Relaxed point defects in CaTi5O11 (Pnma)

Each is one defect in a periodic cell, named by the atoms that it adds and removes. Nearby atoms may have rearranged, and its site needn't be the most stable one. Unless it was free, the lattice is the bulk crystal's, which may come from another functional.

Ti in place of one O atom (Ca12O131Ti61, charge -1, atomic moments summing to 0.9 μB), loosely relaxed in r2SCAN:
204
Lattice="0 0 11.3016 12.0466 0 0 0 17.7914 0" pbc="T T T"
O 1.22 1.337 0.039
Ca 1.418 4.463 0.033
O 3.496 5.785 0.002
O 1.274 7.536 0.001
Ti 3.264 7.562 0.001
O 5.06 8.11 0.009
O 6.977 9.691 0
O 3.117 9.86 0.002
Ti 7.155 13.318 0.04
O 0.941 13.373 0.003
O 5.438 14.594 0.033
O 8.547 14.653 0.005
O 10.758 16.429 0.003
O 3.16 16.859 0.024
Ti 3.18 1.328 0.09
O 3.448 3.132 0.105
Ti 1.143 13.407 1.837
Ti 5.296 0.692 1.885
O 10.996 0.753 1.881
O 7.171 1.302 1.882
Ti 9.221 1.319 1.883
Ti 0.712 1.387 1.884
O 9.459 3.114 1.892
O 0.498 3.198 1.884
O 5.121 4.433 1.886
Ti 10.897 4.404 1.945
Ca 7.453 4.542 1.87
O 0.542 5.74 1.89
O 9.517 5.787 1.883
Ti 0.802 7.523 1.885
O 7.297 7.516 1.88
Ti 9.296 7.562 1.881
O 2.895 7.935 1.885
O 11.085 8.1 1.879
O 0.949 9.694 1.888
O 9.143 9.859 1.882
Ti 2.738 10.229 1.886
O 4.741 10.288 1.886
Ti 11.234 10.279 1.882
O 2.505 12.005 1.883
O 11.488 12.064 1.878
Ca 4.584 13.227 1.894
O 6.953 13.303 1.884
O 11.504 14.632 1.881
O 2.603 14.67 1.88
Ti 11.212 16.437 1.883
Ti 2.711 16.493 1.883
O 4.871 16.653 1.884
O 9.077 16.806 1.881
O 0.948 16.99 1.882
O 1.218 1.338 3.73
Ti 3.178 1.321 3.676
O 3.445 3.128 3.653
Ti 4.872 4.412 3.711
Ca 10.625 13.341 3.75
O 5.438 14.594 3.74
O 3.159 16.859 3.744
O 5.08 0.886 3.828
O 8.947 0.946 3.799
O 6.618 3.209 3.766
Ca 1.416 4.461 3.764
O 11.094 4.45 3.77
O 6.55 5.748 3.781
O 3.496 5.782 3.76
O 1.274 7.537 3.771
Ti 6.828 7.527 3.768
Ti 3.265 7.56 3.769
O 8.92 7.932 3.766
O 5.06 8.108 3.761
O 6.977 9.691 3.763
O 3.118 9.859 3.77
Ti 8.779 10.214 3.768
Ti 5.207 10.253 3.772
O 10.77 10.252 3.767
O 5.474 12.049 3.79
O 8.559 11.999 3.781
Ti 7.155 13.319 3.807
O 0.941 13.371 3.766
O 8.547 14.654 3.769
Ti 8.763 16.443 3.768
O 10.759 16.431 3.758
O 6.961 17.003 3.792
Ti 6.957 1.428 3.862
Ti 5.215 16.36 3.873
Ti 0.837 1.375 5.637
O 0.561 3.169 5.637
O 5.065 4.41 5.643
Ca 7.442 4.47 5.644
O 11.086 8.096 5.647
O 11.506 12.062 5.648
O 6.945 13.347 5.648
Ti 1.133 13.381 5.602
O 11.492 14.619 5.639
O 2.551 14.695 5.631
Ti 11.221 16.419 5.647
Ti 2.738 16.499 5.65
O 0.949 16.978 5.617
O 11.112 0.784 5.657
O 2.872 0.948 5.652
O 7.331 1.343 5.725
Ti 9.333 1.324 5.677
O 9.514 3.119 5.673
Ti 10.919 4.436 5.71
O 0.551 5.731 5.654
O 9.51 5.778 5.663
Ti 0.806 7.521 5.653
O 7.298 7.537 5.652
Ti 9.293 7.558 5.652
O 2.898 7.927 5.653
O 0.955 9.691 5.656
O 9.146 9.858 5.651
Ti 2.745 10.232 5.655
O 4.742 10.25 5.654
Ti 11.236 10.273 5.651
O 2.523 12.014 5.652
Ca 4.58 13.304 5.668
O 4.765 16.467 5.676
O 9.155 16.812 5.654
O 5.049 0.795 7.538
O 8.973 0.919 7.532
Ti 3.245 1.308 7.535
O 1.253 1.357 7.536
Ti 6.802 1.368 7.533
O 3.466 3.105 7.53
O 6.549 3.182 7.531
Ti 4.885 4.397 7.477
O 11.13 4.44 7.533
O 6.548 5.733 7.53
O 3.491 5.769 7.534
O 1.274 7.537 7.537
Ti 3.267 7.545 7.536
Ti 6.824 7.523 7.532
O 8.921 7.929 7.532
O 5.059 8.1 7.536
O 6.977 9.691 7.532
O 3.117 9.862 7.537
Ti 8.773 10.234 7.533
Ti 5.209 10.259 7.536
O 10.769 10.257 7.532
O 8.55 12.012 7.536
O 5.461 12.053 7.538
O 0.941 13.382 7.536
Ca 10.62 13.35 7.522
O 5.466 14.61 7.537
O 8.554 14.668 7.539
Ti 5.216 16.41 7.534
O 10.786 16.415 7.532
Ti 8.779 16.465 7.534
O 3.112 16.82 7.535
O 6.977 16.981 7.529
Ca 1.433 4.437 7.55
Ti 7.145 13.363 7.575
O 7.332 1.343 9.341
O 11.112 0.782 9.406
O 2.872 0.95 9.421
Ti 9.334 1.324 9.391
Ti 0.837 1.374 9.434
O 9.516 3.119 9.402
O 0.56 3.17 9.44
O 5.064 4.405 9.43
Ca 7.44 4.466 9.397
O 0.549 5.73 9.424
O 9.508 5.777 9.409
Ti 0.806 7.521 9.418
O 7.297 7.537 9.412
Ti 9.293 7.556 9.411
O 2.897 7.929 9.419
O 11.086 8.095 9.412
O 0.954 9.691 9.421
O 9.146 9.858 9.414
Ti 2.745 10.233 9.418
O 4.742 10.25 9.42
Ti 11.236 10.273 9.415
O 2.523 12.014 9.415
O 11.506 12.062 9.413
Ca 4.58 13.304 9.421
O 6.945 13.347 9.421
Ti 1.133 13.382 9.373
O 11.493 14.62 9.423
O 2.551 14.695 9.432
Ti 11.221 16.42 9.42
Ti 2.739 16.498 9.422
O 4.765 16.465 9.394
O 9.154 16.812 9.411
Ti 10.919 4.435 9.479
O 0.949 16.978 9.454
O 5.081 0.887 11.245
Ti 6.957 1.43 11.205
Ti 5.216 16.36 11.196
O 8.947 0.949 11.267
O 6.624 3.21 11.296
Ti 4.873 4.416 11.252
O 11.094 4.453 11.298
O 6.545 5.749 11.279
Ti 6.827 7.528 11.297
O 8.92 7.933 11.297
Ti 8.779 10.214 11.298
Ti 5.207 10.253 11.3
O 10.77 10.252 11.297
O 5.474 12.049 11.286
O 8.559 11.998 11.294
Ca 10.626 13.341 11.295
Ti 8.762 16.441 11.3
O 6.962 17.003 11.268

Ti in place of one Ca atom (Ca11O132Ti61, charge +2), loosely relaxed in r2SCAN:
204
Lattice="0 0 11.3016 12.0466 0 0 0 17.7914 0" pbc="T T T"
O 5.05 0.968 0.007
O 8.929 0.98 -0.001
Ti 3.294 1.291 0.005
Ti 6.878 1.437 0.001
O 1.14 1.49 0.006
O 3.105 3.182 0.007
O 6.68 3.21 -0.001
Ti 1.125 3.42 0.004
O 11.444 4.225 0.003
Ti 6.798 7.538 -0.001
O 1.258 7.552 0.001
Ti 3.248 7.598 -0.001
O 5.057 8.141 0.004
O 6.977 9.693 0.002
O 3.11 9.86 0.003
Ti 8.773 10.236 0
Ti 5.21 10.27 0.003
O 8.552 12.017 0.009
O 5.479 12.07 0.008
O 0.918 13.349 -0.001
O 5.453 14.635 0.009
O 8.535 14.689 0.003
Ti 5.221 16.406 0.004
O 3.129 16.896 0.004
Ti 7.142 13.336 0.088
O 9.546 3.14 1.83
O 9.556 5.793 1.811
Ti 1.116 13.327 1.798
O 0.945 16.998 1.832
O 11.078 0.798 1.934
O 2.871 0.96 1.875
O 7.309 1.383 1.886
Ti 9.284 1.373 1.885
O 0.731 3.13 1.853
O 5.057 4.288 1.863
Ca 7.447 4.455 1.851
Ti 10.936 4.536 1.937
O 0.443 5.748 1.929
Ti 0.803 7.528 1.874
O 7.301 7.509 1.875
Ti 9.288 7.61 1.877
O 2.885 7.942 1.888
O 11.083 8.116 1.873
O 0.95 9.682 1.911
O 9.135 9.843 1.885
Ti 2.75 10.224 1.892
O 4.74 10.272 1.888
Ti 11.237 10.267 1.886
O 2.518 12.006 1.885
O 11.508 12.062 1.883
Ca 4.581 13.313 1.911
O 6.943 13.352 1.888
O 11.475 14.622 1.869
O 2.538 14.676 1.863
Ti 2.773 16.44 1.894
Ti 11.197 16.396 1.877
O 4.742 16.459 1.882
O 9.139 16.819 1.883
Ti 0.799 1.213 2
O 11.135 4.346 3.748
Ti 4.906 4.43 3.684
O 6.521 5.72 3.723
O 3.528 5.782 3.739
Ca 10.603 13.341 3.749
O 5.065 0.812 3.759
O 8.919 0.983 3.765
O 1.251 1.318 3.782
Ti 3.299 1.336 3.786
Ti 6.847 1.379 3.773
O 3.46 3.112 3.792
O 6.597 3.172 3.78
Ca 1.48 4.515 3.759
O 1.283 7.493 3.773
Ti 6.823 7.518 3.763
Ti 3.271 7.565 3.766
O 8.921 7.907 3.764
O 5.068 8.103 3.767
O 6.982 9.671 3.774
O 3.125 9.85 3.772
Ti 8.771 10.236 3.774
Ti 5.216 10.263 3.772
O 10.76 10.259 3.766
O 8.547 12.01 3.779
O 5.484 12.057 3.78
O 0.923 13.369 3.763
O 5.46 14.627 3.769
O 8.554 14.672 3.775
Ti 5.219 16.415 3.776
Ti 8.773 16.448 3.768
O 10.769 16.428 3.763
O 3.113 16.827 3.765
O 6.977 16.999 3.763
Ti 7.139 13.344 3.857
O 7.297 1.343 5.649
Ca 7.459 4.485 5.633
O 7.301 7.455 5.65
O 11.088 8.097 5.646
O 9.14 9.84 5.65
Ti 11.239 10.262 5.649
O 2.517 12.003 5.644
O 11.513 12.054 5.645
Ti 1.117 13.337 5.565
O 11.481 14.618 5.645
Ti 11.231 16.408 5.649
O 9.146 16.832 5.649
O 11.083 0.799 5.65
O 2.893 0.969 5.655
Ti 9.287 1.341 5.651
Ti 0.788 1.366 5.655
O 9.515 3.124 5.652
O 0.575 3.161 5.655
O 5.087 4.416 5.653
Ti 10.955 4.42 5.665
O 0.507 5.717 5.659
O 9.578 5.766 5.656
Ti 0.808 7.529 5.652
Ti 9.299 7.55 5.65
O 2.902 7.925 5.652
O 0.955 9.671 5.653
Ti 2.753 10.225 5.653
O 4.745 10.26 5.654
Ca 4.579 13.328 5.677
O 6.941 13.36 5.656
O 2.54 14.667 5.65
Ti 2.746 16.441 5.654
O 4.744 16.447 5.655
O 0.953 16.989 5.654
O 8.919 0.985 7.535
O 1.251 1.32 7.528
Ti 3.299 1.339 7.526
Ti 6.848 1.38 7.529
O 3.461 3.112 7.511
O 6.6 3.173 7.512
Ti 4.908 4.437 7.459
O 3.522 5.784 7.548
O 1.282 7.502 7.531
Ti 6.822 7.52 7.538
Ti 3.27 7.565 7.536
O 8.92 7.91 7.535
O 5.066 8.104 7.538
O 6.981 9.672 7.525
O 3.124 9.853 7.534
Ti 8.771 10.236 7.527
Ti 5.216 10.264 7.535
O 10.761 10.259 7.531
O 8.547 12.01 7.537
O 5.483 12.058 7.539
Ca 10.604 13.34 7.508
O 0.924 13.368 7.536
O 8.554 14.671 7.537
Ti 5.22 16.416 7.532
Ti 8.772 16.447 7.531
O 10.77 16.429 7.534
O 3.113 16.828 7.544
O 6.978 17 7.535
O 5.066 0.812 7.553
O 11.134 4.339 7.571
Ca 1.48 4.508 7.561
O 6.517 5.722 7.577
Ti 7.139 13.344 7.623
O 5.46 14.628 7.551
Ti 0.801 1.216 9.311
Ti 1.116 13.328 9.334
O 11.079 0.8 9.367
O 2.872 0.961 9.437
O 7.309 1.387 9.414
Ti 9.285 1.374 9.417
O 5.049 4.282 9.448
Ca 7.435 4.44 9.42
Ti 10.93 4.542 9.387
O 0.436 5.753 9.375
Ti 0.801 7.532 9.428
O 7.3 7.518 9.423
Ti 9.286 7.612 9.423
O 2.885 7.946 9.415
O 11.081 8.118 9.42
O 0.95 9.685 9.401
O 9.134 9.844 9.415
Ti 2.751 10.225 9.414
O 4.74 10.271 9.421
Ti 11.237 10.268 9.414
O 2.519 12.008 9.406
O 11.508 12.064 9.408
Ca 4.58 13.316 9.441
O 6.943 13.351 9.424
O 11.476 14.624 9.42
O 2.536 14.677 9.438
Ti 2.773 16.441 9.415
Ti 11.197 16.397 9.421
O 4.742 16.459 9.429
O 9.139 16.819 9.416
O 0.74 3.132 9.458
O 9.543 3.141 9.48
O 9.549 5.793 9.493
O 0.945 17 9.475
Ti 4.825 4.502 11.235
O 6.438 5.746 11.295
O 3.57 5.847 11.287
O 8.911 7.947 11.3
O 10.763 10.272 11.3
Ca 10.598 13.334 11.28
Ti 8.749 16.465 11.3
O 10.744 16.453 11.299
O 6.951 17.045 11.3

Ti in place of one Ca atom (Ca11O132Ti61, charge +1, atomic moments summing to 0.9 μB), loosely relaxed in r2SCAN:
204
Lattice="0 0 11.3016 12.0466 0 0 0 17.7914 0" pbc="T T T"
O 5.053 0.865 0.005
O 8.931 0.966 0
O 1.215 1.446 0.003
Ti 3.268 1.362 0.004
Ti 6.832 1.404 0.001
O 3.252 3.201 0.004
O 6.62 3.182 0.001
Ti 1.122 3.522 0.005
O 11.319 4.246 0
Ti 6.798 7.53 0
O 1.259 7.567 0.001
Ti 3.25 7.588 0
O 8.917 7.95 0
O 5.056 8.138 0.002
O 6.978 9.703 0.004
O 3.11 9.869 0.002
Ti 8.77 10.238 0.001
Ti 5.21 10.273 0.002
O 8.552 12.019 0.006
O 5.472 12.071 0.007
O 0.92 13.344 0
O 5.461 14.634 0.008
O 8.546 14.686 0.004
Ti 5.213 16.418 0.003
O 3.128 16.835 0.003
O 6.966 17.011 0
Ti 7.144 13.347 0.078
Ca 7.434 4.45 1.849
O 9.537 5.792 1.82
Ti 1.119 13.33 1.809
O 11.083 0.801 1.918
O 2.884 0.955 1.883
O 7.305 1.372 1.886
Ti 9.284 1.366 1.88
O 0.706 3.135 1.866
O 9.524 3.136 1.851
O 5.07 4.352 1.877
Ti 10.917 4.525 1.92
O 0.452 5.743 1.907
Ti 0.801 7.517 1.872
O 7.299 7.526 1.88
Ti 9.287 7.607 1.877
O 2.885 7.94 1.888
O 11.082 8.111 1.878
O 0.951 9.689 1.907
O 9.137 9.845 1.885
Ti 2.749 10.226 1.889
O 4.74 10.26 1.888
Ti 11.238 10.268 1.885
O 2.523 12.01 1.889
O 11.496 12.063 1.884
Ca 4.584 13.33 1.907
O 6.945 13.351 1.886
O 11.483 14.625 1.87
O 2.53 14.671 1.877
Ti 2.77 16.442 1.884
O 4.745 16.438 1.887
Ti 11.209 16.403 1.879
O 9.146 16.821 1.884
O 0.95 16.994 1.851
Ti 0.812 1.241 1.964
Ti 4.904 4.439 3.7
O 11.127 4.368 3.749
Ca 1.462 4.484 3.749
O 6.547 5.722 3.734
O 3.511 5.778 3.748
O 5.067 0.801 3.763
O 8.921 0.975 3.765
O 1.258 1.333 3.778
Ti 3.292 1.331 3.779
Ti 6.844 1.376 3.77
O 3.477 3.109 3.794
O 6.588 3.166 3.781
O 1.277 7.503 3.77
Ti 6.825 7.52 3.764
Ti 3.266 7.561 3.766
O 8.922 7.916 3.766
O 5.065 8.097 3.767
O 6.981 9.678 3.775
O 3.125 9.85 3.772
Ti 8.772 10.235 3.774
Ti 5.214 10.264 3.77
O 10.762 10.252 3.767
O 8.549 12.012 3.773
O 5.477 12.057 3.774
Ti 7.14 13.344 3.846
Ca 10.605 13.344 3.75
O 0.92 13.355 3.766
O 5.464 14.625 3.774
O 8.552 14.673 3.775
Ti 5.217 16.415 3.774
O 10.769 16.425 3.765
Ti 8.772 16.452 3.768
O 3.118 16.825 3.767
O 6.979 16.994 3.765
Ca 7.459 4.479 5.639
O 11.087 8.096 5.649
O 2.52 12.005 5.647
O 11.5 12.055 5.646
Ti 1.118 13.338 5.575
O 11.488 14.62 5.646
O 2.532 14.669 5.649
Ti 11.232 16.41 5.649
O 11.083 0.798 5.652
O 2.892 0.958 5.654
O 7.301 1.342 5.651
Ti 9.286 1.342 5.651
Ti 0.793 1.36 5.653
O 9.515 3.123 5.651
O 0.565 3.159 5.654
O 5.095 4.444 5.655
Ti 10.956 4.424 5.663
O 0.513 5.718 5.655
O 9.564 5.769 5.654
Ti 0.807 7.524 5.651
O 7.302 7.479 5.651
Ti 9.298 7.55 5.65
O 2.898 7.926 5.651
O 0.954 9.676 5.652
O 9.141 9.848 5.651
Ti 2.752 10.225 5.652
O 4.745 10.257 5.654
Ti 11.237 10.262 5.65
Ca 4.582 13.333 5.673
O 6.943 13.348 5.653
Ti 2.748 16.447 5.654
O 4.744 16.438 5.654
O 9.148 16.83 5.65
O 0.952 16.992 5.651
O 5.067 0.802 7.545
O 8.92 0.975 7.537
O 1.257 1.332 7.53
Ti 3.292 1.332 7.529
Ti 6.843 1.377 7.534
O 3.476 3.109 7.508
O 6.59 3.167 7.515
Ti 4.905 4.443 7.473
O 3.51 5.78 7.547
O 1.278 7.507 7.533
Ti 6.825 7.521 7.538
Ti 3.266 7.562 7.536
O 8.921 7.917 7.536
O 5.065 8.098 7.534
O 6.981 9.679 7.529
O 3.125 9.852 7.533
Ti 8.771 10.236 7.528
Ti 5.214 10.265 7.536
O 10.761 10.252 7.532
O 8.55 12.013 7.539
O 5.477 12.058 7.54
Ca 10.606 13.344 7.511
O 0.92 13.355 7.536
O 5.465 14.625 7.543
O 8.552 14.674 7.534
Ti 5.217 16.416 7.532
O 10.769 16.425 7.534
Ti 8.772 16.453 7.531
O 3.118 16.825 7.54
O 6.979 16.995 7.537
O 11.129 4.364 7.559
Ca 1.465 4.483 7.566
O 6.547 5.724 7.568
Ti 7.14 13.344 7.612
Ti 0.813 1.242 9.343
Ti 1.119 13.33 9.343
O 11.084 0.803 9.385
O 2.885 0.957 9.426
O 7.305 1.376 9.416
Ti 9.285 1.368 9.422
O 0.717 3.136 9.444
O 5.067 4.347 9.43
Ca 7.427 4.442 9.43
Ti 10.914 4.532 9.402
O 0.449 5.747 9.395
Ti 0.801 7.521 9.43
O 7.299 7.532 9.422
Ti 9.285 7.611 9.424
O 2.885 7.944 9.414
O 11.08 8.113 9.419
O 0.95 9.69 9.398
O 9.136 9.846 9.416
Ti 2.75 10.226 9.416
O 4.741 10.26 9.42
Ti 11.238 10.269 9.415
O 2.524 12.01 9.406
O 11.495 12.064 9.407
Ca 4.584 13.332 9.438
O 6.945 13.351 9.42
O 11.484 14.626 9.422
O 2.53 14.672 9.423
Ti 2.771 16.442 9.423
O 4.745 16.438 9.422
Ti 11.209 16.404 9.42
O 9.147 16.822 9.416
O 9.525 3.138 9.451
O 9.534 5.794 9.486
O 0.951 16.995 9.453
Ti 4.809 4.467 11.241
O 6.487 5.747 11.298
O 3.568 5.846 11.291
O 10.764 10.265 11.3
Ca 10.602 13.335 11.282
Ti 8.759 16.469 11.3
O 10.761 16.451 11.3
